Relaxed crystal structures

TiPdAu2 (Pmmn), relaxed in r2SCAN:
{"group": "Pmmn", "origin": 2, "cell": {"a": 4.73, "b": 5.477, "c": 4.983}, "sites": [["Ti", "2a", 0.25, 0.25, 0.1469], ["Pd", "2b", 0.25, 0.75, 0.1461], ["Au", "4e", 0.25, 0.5008, 0.66]]}

Ti2TaTl (P4/mmm), relaxed in r2SCAN:
{"group": "P4/mmm", "cell": {"a": 3.365, "c": 6.557}, "sites": [["Ti", "2g", 0, 0, 0.2285], ["Ta", "1c", 0.5, 0.5, 0], ["Tl", "1d", 0.5, 0.5, 0.5]]}

Ti6PtBi (Pm-3), relaxed in r2SCAN:
{"group": "Pm-3", "cell": {"a": 5.15}, "sites": [["Ti", "6f", 0.2372, 0, 0.5], ["Pt", "1a", 0, 0, 0], ["Bi", "1b", 0.5, 0.5, 0.5]]}
